Relaxed structures: F-43m GaAs(110) on Ia-3 La2O3(110)

4 cells of GaAs(110) on 1 of La2O3(110), with [1-11] along [1-1-1]; the film is strained by +0.3% and +0.3% in the plane and +0.0% along its normal. The learned potential PET-MAD placed the film on the substrate, for up to three pairs of terminations. DFT then relaxed up to 6 Å on each side of the interface, with the rest of the substrate held and the rest of the film rigid, and the same atoms of each slab alone.

The interface (48 As, 48 Ga, 40 La and 60 O atoms), relaxed in r2SCAN+rVV10:
196
Lattice="9.8162 0 0 -3.2721 9.2548 0 0 0 56" pbc="T T F"
O 0.89 4.561 6.902
La 4.711 0.272 6.959
O 4.1 2.507 6.971
O 7.115 6.402 7.103
La 1.665 2.4 7.19
La 4.948 6.988 7.164
O 2.652 7.501 7.182
La -1.365 4.477 7.349
O -0.659 2.122 7.44
O 2.568 0.045 7.514
La 1.816 5.771 8.679
O 5.628 8.332 8.846
O 5.627 0.937 8.932
O 4.325 5.663 8.886
La -1.796 7.83 8.969
La 4.753 3.272 9.066
O 2.262 3.368 9.21
O 7.13 3.611 9.161
O -0.551 5.779 9.163
La 8.031 1.32 9.277
O 2.236 6.903 10.826
O -0.788 9.168 10.761
La 4.723 7.082 10.858
O -0.532 2.456 10.983
La 4.898 0.006 11.063
La -1.616 4.638 11.063
O 7.094 6.813 11.114
La 1.826 2.185 11.274
O 4.312 2.358 11.273
O 7.343 0.053 11.356
La -1.45 7.966 12.815
O 7.095 3.458 12.886
O 4.314 5.945 12.9
La 8.367 1.421 13.043
O -0.551 5.642 12.975
La 1.822 6.048 13.043
O 2.231 3.675 13.111
O 0.895 0.901 13.201
O 0.895 8.362 13.186
La 4.722 3.602 13.271
O 4.167 9.246 14.747
La 7.994 4.759 14.818
O -2.488 7.166 14.836
O 4.056 2.019 14.957
La 1.636 2.314 15.047
La 4.908 6.941 15.047
O -0.784 2.609 15.136
O 5.649 4.636 15.347
O 2.488 6.716 15.257
La 1.822 9.123 15.275
La 8.367 1.025 16.822
O 2.377 3.726 16.893
O -0.895 5.52 16.908
O 1.041 0.953 16.983
La 4.722 3.207 17.051
La -1.823 7.834 17.051
O 0.551 8.241 17.119
O 5.993 1.169 17.208
O 5.503 7.937 17.193
La 1.45 5.916 17.279
O 8.775 2.271 18.844
La 1.45 2.446 18.826
O 5.76 4.558 18.754
O 2.721 7.071 18.965
La 4.908 0 19.054
O 3.823 2.184 19.144
La -1.636 4.627 19.054
La 5.095 6.809 19.283
O -2.231 6.984 19.265
O 0.784 4.697 19.355
O 1.046 1.324 20.923
La 5.089 3.344 20.893
O 0.537 8.103 20.907
O 5.976 1.018 21.026
La 8.352 1.409 21.025
La 1.817 6.049 21.04
O 5.501 8.31 21.098
O 7.478 3.756 21.179
O 4.159 5.556 21.17
La -1.844 8.236 21.26
O 3.949 2.442 22.827
O 0.856 4.601 22.777
La 4.659 0.137 22.858
O 7.306 6.686 23.02
La 1.596 2.28 23.11
La 4.842 6.942 23.064
O 2.445 7.301 23.098
O 9.067 1.867 23.27
La -1.528 4.484 23.284
O -0.964 9.191 23.365
O 6.806 3.16 24.26
O 4.052 5.26 24.261
La 1.818 5.655 24.734
La -1.872 7.841 24.999
O 5.509 0.889 25.149
La 7.829 1.242 25.078
La 4.678 3.26 25.063
O 5.629 8.298 25.212
O 2.232 3.386 25.268
O -0.6 5.917 25.327
As 2.715 0.586 26.945
As 6.193 5.337 26.864
Ga 5.105 0.405 26.961
As -0.492 2.965 27.001
Ga -1.197 5.256 27.047
As 2.795 7.487 26.983
Ga 5.197 7.54 26.971
Ga 1.883 2.845 27.051
As 6.088 1.85 28.8
As 2.898 4.16 28.884
Ga 5.377 4.223 28.887
As 6.11 8.805 28.899
Ga 8.538 1.85 28.991
As -0.376 6.504 28.97
Ga 2.069 6.462 29.023
Ga -1.253 8.795 28.999
As 2.862 0.705 30.95
Ga 5.311 0.721 30.876
As -0.409 3.015 30.942
Ga 2.057 3.012 30.898
Ga -1.237 5.318 30.925
As 6.132 5.322 30.929
Ga 5.317 7.636 30.908
As 2.874 7.663 30.963
As 6.13 1.853 32.914
Ga 8.582 1.851 32.914
As 2.858 4.166 32.914
Ga 5.31 4.165 32.914
As -0.414 6.48 32.914
Ga 2.038 6.479 32.914
Ga -1.234 8.792 32.914
As 6.13 8.794 32.914
As 2.858 0.696 34.911
Ga 5.31 0.694 34.911
As -0.414 3.009 34.911
Ga 2.038 3.008 34.911
Ga -1.234 5.322 34.911
As 6.13 5.323 34.911
As 2.858 7.637 34.911
Ga 5.31 7.635 34.911
As 6.13 1.853 36.908
Ga 8.582 1.851 36.908
As 2.858 4.166 36.908
Ga 5.31 4.165 36.908
As -0.414 6.48 36.908
Ga 2.038 6.479 36.908
Ga -1.234 8.792 36.908
As 6.13 8.794 36.908
As 2.858 0.696 38.905
Ga 5.31 0.694 38.905
As -0.414 3.009 38.905
Ga 2.038 3.008 38.905
Ga -1.234 5.322 38.905
As 6.13 5.323 38.905
As 2.858 7.637 38.905
Ga 5.31 7.635 38.905
As 6.13 1.853 40.902
Ga 8.582 1.851 40.902
As 2.858 4.166 40.902
Ga 5.31 4.165 40.902
As -0.414 6.48 40.902
Ga 2.038 6.479 40.902
Ga -1.234 8.792 40.902
As 6.13 8.794 40.902
As 2.858 0.696 42.899
Ga 5.31 0.694 42.899
As -0.414 3.009 42.899
Ga 2.038 3.008 42.899
Ga -1.234 5.322 42.899
As 6.13 5.323 42.899
As 2.858 7.637 42.899
Ga 5.31 7.635 42.899
As 6.115 1.831 44.91
Ga 8.574 1.838 44.879
As 2.843 4.144 44.91
Ga 5.302 4.151 44.879
As -0.429 6.458 44.91
Ga 2.03 6.465 44.879
Ga -1.242 8.779 44.879
As 6.115 8.772 44.91
As 2.863 0.701 46.875
As -0.409 3.015 46.875
As 6.135 5.328 46.875
As 2.863 7.642 46.875
Ga 5.319 0.702 46.972
Ga 2.047 3.016 46.972
Ga -1.225 5.33 46.972
Ga 5.319 7.643 46.972
Ga 8.345 1.519 48.453
Ga 5.073 3.833 48.453
Ga 1.801 6.147 48.453
Ga -1.472 8.46 48.453
As 6.021 1.704 49.119
As 2.749 4.017 49.119
As -0.523 6.331 49.119
As 6.022 8.645 49.119

The strained slab of F-43m GaAs(110) alone (48 As and 48 Ga atoms), relaxed in r2SCAN+rVV10:
96
Lattice="9.8162 0 0 -3.2721 9.2548 0 0 0 35.84" pbc="T T F"
As 2.753 0.558 6.709
As -0.519 2.871 6.708
As 6.026 5.185 6.709
As 2.753 7.499 6.708
Ga 5.076 0.373 7.373
Ga 1.804 2.687 7.374
Ga -1.468 5.001 7.372
Ga 5.076 7.315 7.373
As 6.14 1.869 8.949
Ga 8.596 1.871 8.855
As 2.868 4.183 8.949
Ga 5.323 4.185 8.855
As -0.405 6.497 8.949
Ga 2.051 6.498 8.854
Ga -1.222 8.812 8.854
As 6.138 8.811 8.949
As 2.85 0.688 10.915
Ga 5.308 0.695 10.947
As -0.422 3.002 10.917
Ga 2.037 3.009 10.947
Ga -1.235 5.323 10.946
As 6.122 5.316 10.917
As 2.849 7.628 10.916
Ga 5.308 7.637 10.946
As 6.135 1.864 12.927
Ga 8.586 1.863 12.927
As 2.862 4.178 12.927
Ga 5.314 4.177 12.927
As -0.41 6.492 12.927
Ga 2.042 6.49 12.927
Ga -1.23 8.804 12.927
As 6.135 8.805 12.927
As 2.862 0.707 14.924
Ga 5.314 0.706 14.924
As -0.41 3.021 14.924
Ga 2.042 3.02 14.924
Ga -1.23 5.333 14.924
As 6.135 5.335 14.924
As 2.862 7.649 14.924
Ga 5.314 7.647 14.924
As 6.135 1.864 16.921
Ga 8.586 1.863 16.921
As 2.862 4.178 16.921
Ga 5.314 4.177 16.921
As -0.41 6.492 16.921
Ga 2.042 6.49 16.921
Ga -1.23 8.804 16.921
As 6.135 8.805 16.921
As 2.862 0.707 18.918
Ga 5.314 0.706 18.918
As -0.41 3.021 18.918
Ga 2.042 3.02 18.918
Ga -1.23 5.333 18.918
As 6.135 5.335 18.918
As 2.862 7.649 18.918
Ga 5.314 7.647 18.918
As 6.135 1.864 20.915
Ga 8.586 1.863 20.915
As 2.862 4.178 20.915
Ga 5.314 4.177 20.915
As -0.41 6.492 20.915
Ga 2.042 6.49 20.915
Ga -1.23 8.804 20.915
As 6.135 8.805 20.915
As 2.862 0.707 22.912
Ga 5.314 0.706 22.912
As -0.41 3.021 22.912
Ga 2.042 3.02 22.912
Ga -1.23 5.333 22.912
As 6.135 5.335 22.912
As 2.862 7.649 22.912
Ga 5.314 7.647 22.912
As 6.12 1.843 24.923
Ga 8.578 1.849 24.892
As 2.848 4.156 24.923
Ga 5.306 4.163 24.892
As -0.424 6.47 24.923
Ga 2.034 6.477 24.892
Ga -1.238 8.791 24.892
As 6.12 8.784 24.923
As 2.868 0.713 26.888
As -0.405 3.026 26.888
As 6.14 5.34 26.888
As 2.867 7.654 26.888
Ga 5.323 0.714 26.985
Ga 2.051 3.028 26.985
Ga -1.221 5.341 26.985
Ga 5.323 7.655 26.985
Ga 8.349 1.531 28.465
Ga 5.077 3.845 28.465
Ga 1.805 6.159 28.465
Ga -1.467 8.472 28.465
As 6.026 1.716 29.132
As 2.754 4.029 29.132
As -0.518 6.343 29.132
As 6.026 8.657 29.132

The interface (48 As, 48 Ga, 40 La and 60 O atoms), relaxed in r2SCAN+rVV10:
196
Lattice="9.8162 0 0 -3.2721 9.2548 0 0 0 56" pbc="T T F"
O 5.573 0.933 6.907
La 1.867 5.608 6.856
O 4.21 5.542 7.039
O 5.866 8.563 6.952
La 4.71 3.201 7.096
O -0.43 5.976 7.147
La -1.835 7.83 7.063
La 7.859 1.274 7.258
O 2.182 3.456 7.259
O 6.941 3.511 7.354
O -0.828 9.176 8.572
O 2.235 6.875 8.736
La 4.751 7.072 8.654
O -0.577 2.401 8.881
La -1.573 4.601 8.877
La 1.604 9.248 8.928
O 7.155 6.83 8.977
O 7.274 0.117 9.224
La 1.767 2.192 9.189
O 4.268 2.349 9.209
O 7.106 3.474 10.8
O 4.337 5.976 10.789
La -1.453 7.955 10.767
O -0.543 5.659 10.91
La 8.341 1.429 10.965
O 2.224 3.686 11.038
La 1.822 6.041 10.966
O 0.886 0.883 11.117
O 0.866 8.359 11.102
La 4.739 3.617 11.175
O 4.167 9.246 12.646
La 7.994 4.759 12.718
O -2.488 7.166 12.736
O 4.056 2.019 12.857
La 1.636 2.314 12.947
La 4.908 6.941 12.947
O -0.784 2.609 13.036
O 5.649 4.636 13.247
O 2.488 6.716 13.157
La 1.822 9.123 13.175
La 8.367 1.025 14.722
O 2.377 3.726 14.793
O -0.895 5.52 14.808
O 1.041 0.953 14.883
La 4.722 3.207 14.95
La -1.823 7.834 14.95
O 0.551 8.241 15.018
O 5.993 1.169 15.108
O 5.503 7.937 15.093
La 1.45 5.916 15.179
O 8.775 2.271 16.744
La 1.45 2.446 16.726
O 5.76 4.558 16.654
O 2.721 7.071 16.865
La 4.908 0 16.954
O 3.823 2.184 17.044
La -1.636 4.627 16.954
La 5.095 6.809 17.183
O -2.231 6.984 17.165
O 0.784 4.697 17.254
La 5.095 3.339 18.73
O 1.041 1.318 18.815
O 0.551 8.085 18.8
O 5.993 1.014 18.89
La 8.367 1.421 18.958
La 1.822 6.048 18.958
O 5.503 8.302 19.026
O 7.439 3.735 19.101
O 4.167 5.529 19.115
La -1.823 8.23 19.186
O 0.867 4.579 20.645
La 4.728 0.131 20.744
O 4.067 2.533 20.776
O 7.32 6.652 20.899
La 1.633 2.273 21.005
La 4.907 6.962 20.952
O 2.498 7.235 20.989
O 8.991 2.055 21.206
La -1.454 4.496 21.181
O -0.911 9.222 21.214
La 1.846 5.639 22.686
O 5.691 0.958 22.847
O 4.374 5.568 22.849
O 5.635 8.348 22.913
La 4.747 3.216 23.001
La -1.827 7.883 22.992
O 2.348 3.314 23.1
O 7.13 3.694 23.129
O -0.557 5.858 23.113
La 8.042 1.332 23.299
O 2.53 0.264 24.2
O 2.372 7.184 24.243
O -0.296 2.747 24.463
La 4.645 7.06 24.694
La -1.497 4.651 24.869
La 1.553 9.184 24.851
La 1.84 2.201 25.105
O 4.245 2.28 25.297
O 7.01 6.632 25.31
O 3.942 9.254 25.343
As 3.5 5.032 26.925
As 0.166 7.227 26.937
As 0.259 0.335 27.006
As 6.928 2.824 27.032
Ga -2.291 7.298 27.013
Ga 7.683 0.534 27.08
Ga 4.55 2.838 27.075
Ga 1.22 5.209 27.591
As 3.505 1.466 28.912
As 3.448 8.428 28.941
Ga 1.051 1.363 29.027
Ga 4.271 6.117 29.024
As 6.717 6.094 29.006
Ga 0.99 8.377 28.992
As 0.191 3.687 29.108
Ga 7.547 3.807 29.106
As 0.188 0.293 31.036
Ga 7.542 0.284 30.98
Ga 4.282 2.591 30.976
As 6.732 2.597 31.044
As 3.481 4.922 31.01
Ga -2.276 7.245 31.003
As 0.184 7.247 31.01
Ga 1.043 4.949 31.052
Ga 1.014 1.456 33.004
As 3.467 1.453 33.004
As 0.195 3.767 33.004
Ga 7.558 3.769 33.004
Ga 4.286 6.083 33.004
As 6.74 6.081 33.004
Ga 1.014 8.397 33.004
As 3.467 8.394 33.004
As 0.195 0.296 35.001
Ga 7.558 0.299 35.001
Ga 4.286 2.613 35.001
As 6.74 2.61 35.001
Ga 1.014 4.926 35.001
As 3.467 4.924 35.001
Ga -2.258 7.24 35.001
As 0.195 7.237 35.001
Ga 1.014 1.456 36.998
As 3.467 1.453 36.998
As 0.195 3.767 36.998
Ga 7.558 3.769 36.998
Ga 4.286 6.083 36.998
As 6.74 6.081 36.998
Ga 1.014 8.397 36.998
As 3.467 8.394 36.998
As 0.195 0.296 38.995
Ga 7.558 0.299 38.995
Ga 4.286 2.613 38.995
As 6.74 2.61 38.995
Ga 1.014 4.926 38.995
As 3.467 4.924 38.995
Ga -2.258 7.24 38.995
As 0.195 7.237 38.995
Ga 1.014 1.456 40.992
As 3.467 1.453 40.992
As 0.195 3.767 40.992
Ga 7.558 3.769 40.992
Ga 4.286 6.083 40.992
As 6.74 6.081 40.992
Ga 1.014 8.397 40.992
As 3.467 8.394 40.992
As 0.195 0.296 42.989
Ga 7.558 0.299 42.989
Ga 4.286 2.613 42.989
As 6.74 2.61 42.989
Ga 1.014 4.926 42.989
As 3.467 4.924 42.989
Ga -2.258 7.24 42.989
As 0.195 7.237 42.989
Ga 1.024 1.468 44.969
As 3.483 1.474 45
As 0.211 3.788 45
Ga 7.568 3.781 44.969
Ga 4.296 6.095 44.969
As 6.755 6.102 45
Ga 1.024 8.409 44.969
As 3.483 8.415 45
As 0.192 0.29 46.965
As 6.736 2.603 46.965
As 3.464 4.917 46.965
As 0.192 7.231 46.965
Ga 7.553 0.288 47.062
Ga 4.281 2.601 47.062
Ga 1.009 4.915 47.062
Ga -2.263 7.229 47.062
Ga 1.248 1.79 48.542
Ga 7.792 4.104 48.542
Ga 4.52 6.417 48.542
Ga 1.248 8.731 48.542
As 3.571 1.605 49.209
As 0.299 3.919 49.209
As 6.844 6.232 49.209
As 3.571 8.546 49.209
